Relaxed structures from a DFT study of Be on C's site in SiC (P63mc); 4H polytype, quasi-cubic (k) C site

They can include metastable forms, forms that only their symmetry keeps from distorting, and reference structures, such as a clean host or a free molecule. Many lattices were held, and may come from another functional.

A supercell with the defect (1 Be, 35 C and 36 Si atoms, charge -2), relaxed in r2SCAN:
72
Lattice="9.228 0 0 4.614 7.9917 0 0 0 10.0714" pbc="T T T"
Si 3.061 0.005 0.012
Si 6.161 0.005 0.012
Si 1.536 2.648 0.012
Si 7.687 2.648 0.012
Si 4.611 2.662 0.014
Si 3.086 5.332 0.012
Si 6.137 5.332 0.012
Si 9.225 5.326 0.009
Be 0.001 -0.001 1.896
C 4.615 2.663 1.898
C 7.673 2.699 1.891
C 10.784 2.699 1.892
C 6.175 5.294 1.892
C 9.229 5.327 1.891
C 12.282 5.294 1.891
C 7.73 7.988 1.891
C 10.727 7.988 1.892
Si 3.068 1.771 2.512
Si 6.166 1.771 2.512
Si 9.231 1.823 2.537
Si 7.685 4.437 2.508
Si 10.777 4.437 2.508
Si 4.617 4.455 2.512
Si 6.195 7.083 2.537
Si 9.231 7.115 2.508
Si 12.268 7.083 2.537
C 3.078 1.779 4.416
C 6.163 1.779 4.416
C 7.698 4.446 4.407
C 10.771 4.447 4.407
C 4.621 4.451 4.416
C 9.235 7.108 4.407
C 9.234 1.821 4.457
C 6.193 7.09 4.457
C 12.277 7.09 4.457
Si 0.003 0.003 4.986
Si 4.617 2.667 5.03
Si 7.7 2.677 5.042
Si 10.763 2.677 5.041
Si 6.167 5.332 5.041
Si 9.231 5.331 5.028
Si 12.296 5.332 5.042
Si 7.699 7.984 5.042
Si 10.764 7.984 5.041
C 0.001 0 6.9
C 3.089 0 6.923
C 6.141 0 6.923
C 1.546 2.674 6.923
C 4.615 2.664 6.924
C 7.685 2.674 6.923
C 3.071 5.317 6.923
C 6.159 5.317 6.923
C 9.229 5.328 6.925
Si 1.543 0.889 7.536
Si 7.682 0.889 7.536
Si 4.613 6.206 7.536
Si 4.613 0.887 7.569
Si 3.076 3.548 7.569
Si 6.149 3.549 7.569
Si 9.226 3.546 7.558
Si 7.686 6.215 7.558
Si 10.767 6.215 7.558
C 1.556 0.897 9.393
C 7.66 0.896 9.393
C 4.609 6.183 9.393
C 4.608 0.883 9.454
C 3.071 3.546 9.454
C 6.146 3.546 9.454
C 9.222 3.545 9.451
C 7.683 6.211 9.451
C 10.762 6.211 9.451
Si 13.839 7.989 10.026

A supercell with the defect (1 Be, 127 C and 128 Si atoms, charge -2), relaxed in r2SCAN:
256
Lattice="12.304 0 0 6.152 10.6556 0 0 0 20.1428" pbc="T T T"
Si 3.064 0.006 0.01
Si 6.151 0.002 0.005
Si 9.238 0.005 0.01
Si 10.766 2.65 0.011
Si 1.537 2.65 0.01
Si 4.611 2.662 0.003
Si 7.693 2.661 0.003
Si 3.077 5.326 0.006
Si 6.151 5.331 0.003
Si 9.225 5.326 0.007
Si 12.303 5.321 0.007
Si 4.624 7.997 0.01
Si 7.678 7.998 0.011
Si 10.76 7.993 0.007
Si 13.845 7.993 0.007
C 3.135 -0.001 1.891
C 1.566 2.714 1.891
C 4.616 2.665 1.89
C 7.69 2.664 1.89
C 10.74 2.712 1.891
C 6.152 5.328 1.89
C 9.231 5.329 1.89
C 12.304 5.331 1.893
C 15.377 5.329 1.889
C 7.719 7.945 1.892
C 16.887 7.942 1.892
C 10.769 7.99 1.893
C 13.837 7.989 1.893
Be 6.149 10.653 1.903
C 12.304 10.653 1.889
C 15.32 10.654 1.891
Si 3.067 1.771 2.514
Si 6.154 1.775 2.513
Si 9.241 1.769 2.514
Si 12.308 1.833 2.537
Si 4.614 4.442 2.513
Si 7.693 4.442 2.513
Si 10.757 4.445 2.515
Si 13.853 4.447 2.515
Si 6.153 7.12 2.514
Si 9.228 7.093 2.515
Si 12.304 7.103 2.516
Si 15.379 7.091 2.515
Si 7.743 9.743 2.537
Si 16.863 9.737 2.537
Si 10.778 9.774 2.515
Si 13.83 9.773 2.515
C 3.074 1.775 4.419
C 6.154 1.777 4.414
C 9.235 1.775 4.419
C 4.616 4.442 4.414
C 7.692 4.442 4.414
C 10.765 4.447 4.417
C 13.847 4.447 4.417
C 6.154 7.111 4.419
C 9.233 7.1 4.417
C 12.306 7.105 4.415
C 15.378 7.099 4.417
C 10.775 9.769 4.417
C 13.837 9.769 4.417
C 12.306 1.82 4.462
C 7.729 9.748 4.462
C 16.884 9.748 4.462
Si 0.001 0.001 4.981
Si 6.153 0 5.034
Si 4.611 2.662 5.029
Si 7.696 2.662 5.029
Si 10.773 2.671 5.044
Si 13.838 2.671 5.044
Si 3.076 5.329 5.034
Si 6.153 5.335 5.029
Si 9.23 5.329 5.034
Si 12.305 5.327 5.03
Si 7.699 7.994 5.044
Si 10.766 7.993 5.031
Si 13.844 7.993 5.031
Si 16.91 7.994 5.044
Si 9.233 10.649 5.045
Si 15.377 10.648 5.045
C 0 0 6.914
C 3.084 0.005 6.939
C 6.152 0.003 6.93
C 9.221 0.004 6.939
C 1.546 2.668 6.939
C 4.616 2.665 6.926
C 7.689 2.665 6.926
C 10.759 2.668 6.939
C 3.078 5.327 6.93
C 6.152 5.327 6.926
C 9.226 5.327 6.929
C 12.304 5.328 6.926
C 4.614 7.983 6.939
C 7.69 7.983 6.939
C 10.766 7.992 6.926
C 13.842 7.992 6.926
Si 1.533 0.885 7.547
Si 10.769 0.885 7.547
Si 6.151 8.883 7.547
Si 4.614 0.89 7.557
Si 7.689 0.89 7.557
Si 12.303 3.549 7.553
Si 3.078 3.551 7.557
Si 6.152 3.551 7.55
Si 9.225 3.551 7.557
Si 4.615 6.213 7.557
Si 7.688 6.214 7.557
Si 10.765 6.215 7.551
Si 13.842 6.214 7.551
Si 9.226 8.88 7.553
Si 12.303 8.88 7.551
Si 15.381 8.88 7.553
C 1.536 0.886 9.449
C 10.764 0.886 9.449
C 6.15 3.55 9.449
C 10.764 6.214 9.449
C 13.841 6.214 9.449
C 6.15 8.878 9.449
C 12.302 8.879 9.449
C 4.614 0.888 9.454
C 7.686 0.888 9.454
C 3.077 3.551 9.453
C 9.223 3.551 9.453
C 12.302 3.551 9.451
C 4.613 6.211 9.453
C 7.687 6.211 9.453
C 9.227 8.877 9.451
C 15.377 8.877 9.451
Si -0.001 -0.001 10.068
Si 3.075 0 10.069
Si 6.151 0 10.072
Si 9.227 0 10.069
Si 1.538 2.662 10.069
Si 4.615 2.664 10.073
Si 7.688 2.664 10.073
Si 10.764 2.662 10.069
Si 3.076 5.326 10.072
Si 6.151 5.325 10.073
Si 9.226 5.326 10.072
Si 12.303 5.327 10.069
Si 4.614 7.991 10.069
Si 7.688 7.991 10.069
Si 10.765 7.991 10.069
Si 13.841 7.991 10.069
C 0 0 11.956
C 3.077 0 11.957
C 6.152 0 11.958
C 9.227 0 11.957
C 1.538 2.664 11.957
C 4.615 2.664 11.96
C 7.689 2.664 11.96
C 10.765 2.664 11.957
C 3.076 5.328 11.958
C 6.152 5.327 11.96
C 9.228 5.328 11.958
C 12.304 5.329 11.957
C 4.614 7.991 11.957
C 7.69 7.991 11.957
C 10.767 7.991 11.957
C 13.841 7.991 11.957
Si 3.077 1.777 12.589
Si 6.153 1.776 12.592
Si 9.229 1.777 12.589
Si 12.305 1.776 12.587
Si 4.615 4.441 12.592
Si 7.691 4.441 12.592
Si 10.767 4.441 12.588
Si 13.842 4.441 12.588
Si 6.153 7.104 12.589
Si 9.23 7.104 12.588
Si 12.305 7.104 12.591
Si 15.38 7.104 12.589
Si 7.691 9.768 12.587
Si 10.768 9.767 12.589
Si 13.842 9.767 12.589
Si 16.919 9.768 12.587
C 3.079 1.778 14.479
C 6.154 1.777 14.483
C 9.23 1.778 14.479
C 12.306 1.779 14.475
C 4.616 4.442 14.483
C 7.693 4.442 14.483
C 10.769 4.444 14.477
C 13.844 4.444 14.477
C 6.154 7.105 14.479
C 9.233 7.104 14.477
C 12.306 7.105 14.482
C 15.379 7.104 14.477
C 7.693 9.769 14.475
C 10.77 9.767 14.477
C 13.842 9.767 14.477
C 16.919 9.769 14.475
Si 0.001 0.001 15.105
Si 6.153 -0.001 15.11
Si 4.614 2.664 15.111
Si 7.692 2.664 15.111
Si 10.769 2.668 15.104
Si 13.842 2.668 15.104
Si 3.076 5.33 15.11
Si 6.153 5.33 15.111
Si 9.23 5.329 15.11
Si 12.305 5.329 15.11
Si 7.695 7.992 15.104
Si 10.767 7.992 15.11
Si 13.843 7.992 15.11
Si 16.916 7.992 15.104
Si 9.231 10.654 15.104
Si 15.379 10.653 15.104
C 0.001 0 16.979
C 6.152 -0.001 16.991
C 4.614 2.664 16.992
C 7.691 2.664 16.992
C 10.767 2.671 16.977
C 13.842 2.671 16.977
C 3.076 5.328 16.991
C 6.153 5.329 16.992
C 9.229 5.328 16.992
C 12.304 5.328 16.994
C 7.697 7.989 16.977
C 10.767 7.992 16.994
C 13.842 7.992 16.994
C 16.912 7.989 16.977
C 9.235 10.652 16.977
C 15.375 10.651 16.977
Si 1.547 0.893 17.611
Si 4.612 0.886 17.63
Si 7.691 0.886 17.63
Si 10.756 0.893 17.611
Si 12.304 3.548 17.629
Si 3.073 3.551 17.63
Si 6.152 3.552 17.631
Si 9.23 3.55 17.63
Si 4.613 6.218 17.63
Si 7.69 6.218 17.63
Si 10.765 6.215 17.632
Si 13.842 6.215 17.631
Si 6.151 8.868 17.611
Si 9.224 8.881 17.629
Si 12.303 8.879 17.631
Si 15.382 8.881 17.629
C 1.563 0.902 19.464
C 4.615 0.885 19.516
C 7.686 0.885 19.516
C 10.737 0.901 19.465
C 12.303 3.547 19.519
C 3.075 3.553 19.516
C 6.151 3.551 19.519
C 9.227 3.552 19.516
C 4.61 6.213 19.516
C 7.69 6.214 19.516
C 10.765 6.214 19.52
C 13.84 6.214 19.52
C 6.15 8.847 19.465
C 9.224 8.88 19.519
C 12.302 8.878 19.52
C 15.38 8.879 19.519
Si -0.001 -0.001 20.097

A supercell with the defect (1 Be, 35 C and 36 Si atoms, charge -2), relaxed in HSE06 with r2SCAN's correction to the forces for the k-mesh:
72
Lattice="9.2062 0 0 4.6031 7.9728 0 0 0 10.0483" pbc="T T T"
Si 3.053 0.005 0.012
Si 6.147 0.005 0.012
Si 1.532 2.641 0.012
Si 7.669 2.64 0.012
Si 4.6 2.655 0.015
Si 3.079 5.32 0.012
Si 6.122 5.32 0.012
Si 9.203 5.313 0.009
Be 0.001 -0.001 1.89
C 4.604 2.657 1.896
C 7.655 2.692 1.888
C 10.758 2.692 1.888
C 6.16 5.282 1.888
C 9.207 5.314 1.887
C 12.253 5.282 1.888
C 7.711 7.969 1.888
C 10.702 7.969 1.888
Si 3.06 1.767 2.507
Si 6.152 1.766 2.507
Si 9.209 1.82 2.533
Si 4.606 4.445 2.507
Si 7.668 4.426 2.503
Si 10.751 4.427 2.503
Si 6.181 7.066 2.533
Si 9.209 7.097 2.503
Si 12.238 7.065 2.533
C 3.071 1.775 4.406
C 6.148 1.775 4.406
C 9.212 1.817 4.447
C 4.61 4.44 4.407
C 7.68 4.436 4.397
C 10.746 4.436 4.397
C 6.178 7.073 4.447
C 9.213 7.091 4.397
C 12.248 7.073 4.447
Si 0.003 0.003 4.971
Si 4.607 2.661 5.019
Si 7.681 2.671 5.03
Si 10.738 2.671 5.03
Si 6.153 5.318 5.03
Si 9.21 5.318 5.017
Si 12.267 5.318 5.03
Si 7.681 7.966 5.03
Si 10.738 7.966 5.03
C 0.001 0 6.882
C 3.083 0 6.907
C 6.126 0.001 6.907
C 1.543 2.668 6.907
C 4.604 2.657 6.909
C 7.666 2.668 6.907
C 3.064 5.304 6.907
C 6.144 5.304 6.907
C 9.207 5.315 6.91
Si 1.539 0.887 7.516
Si 7.665 0.887 7.516
Si 9.205 3.538 7.541
Si 4.602 6.192 7.516
Si 7.668 6.2 7.541
Si 10.742 6.2 7.541
Si 4.602 0.886 7.552
Si 3.069 3.54 7.552
Si 6.134 3.54 7.552
C 1.552 0.895 9.37
C 4.597 0.881 9.434
C 7.642 0.894 9.37
C 3.063 3.538 9.434
C 6.131 3.538 9.434
C 9.2 3.536 9.429
C 4.598 6.169 9.37
C 7.665 6.197 9.43
C 10.736 6.197 9.429
Si 13.807 7.971 9.998

A supercell with the defect (1 Be, 35 C and 36 Si atoms, charge -2), relaxed in PBEsol with r2SCAN's correction to the forces for the k-mesh:
72
Lattice="9.2371 0 0 4.6185 7.9995 0 0 0 10.0796" pbc="T T T"
Si 3.063 0.005 0.012
Si 6.167 0.005 0.013
Si 1.536 2.649 0.013
Si 7.694 2.649 0.013
Si 4.615 2.664 0.016
Si 3.089 5.338 0.012
Si 6.142 5.338 0.012
Si 9.234 5.331 0.009
Be 0.001 0 1.899
C 4.619 2.665 1.902
C 7.681 2.701 1.893
C 10.793 2.701 1.893
C 6.18 5.3 1.893
C 9.238 5.332 1.892
C 12.296 5.3 1.893
C 7.736 7.995 1.893
C 10.739 7.996 1.894
Si 3.069 1.772 2.514
Si 6.173 1.772 2.514
Si 9.239 1.832 2.543
Si 7.694 4.442 2.51
Si 10.787 4.442 2.51
Si 4.622 4.459 2.514
Si 6.206 7.085 2.541
Si 9.24 7.121 2.51
Si 12.276 7.087 2.542
C 3.081 1.781 4.42
C 6.17 1.782 4.42
C 4.626 4.456 4.42
C 7.706 4.452 4.409
C 10.782 4.452 4.409
C 9.244 7.115 4.409
C 9.243 1.824 4.461
C 6.199 7.098 4.46
C 12.29 7.097 4.461
Si 0.004 0.004 4.985
Si 4.622 2.67 5.034
Si 7.707 2.681 5.047
Si 10.775 2.682 5.046
Si 6.174 5.336 5.046
Si 9.241 5.337 5.033
Si 12.308 5.336 5.046
Si 7.708 7.993 5.046
Si 10.774 7.993 5.046
C 0.001 0 6.902
C 3.093 0 6.929
C 6.147 0.001 6.929
C 1.548 2.677 6.929
C 4.62 2.666 6.93
C 7.692 2.677 6.929
C 3.074 5.321 6.929
C 6.165 5.321 6.928
C 9.239 5.333 6.931
Si 1.544 0.89 7.538
Si 7.691 0.889 7.539
Si 4.617 6.213 7.538
Si 4.618 0.889 7.577
Si 9.236 3.55 7.564
Si 3.08 3.551 7.577
Si 6.154 3.552 7.577
Si 7.693 6.221 7.564
Si 10.778 6.221 7.564
C 1.556 0.897 9.4
C 7.668 0.896 9.4
C 4.613 6.189 9.399
C 4.612 0.883 9.464
C 3.073 3.549 9.464
C 6.151 3.55 9.464
C 9.231 3.548 9.459
C 7.69 6.217 9.459
C 10.772 6.217 9.459
Si 4.616 7.997 10.028
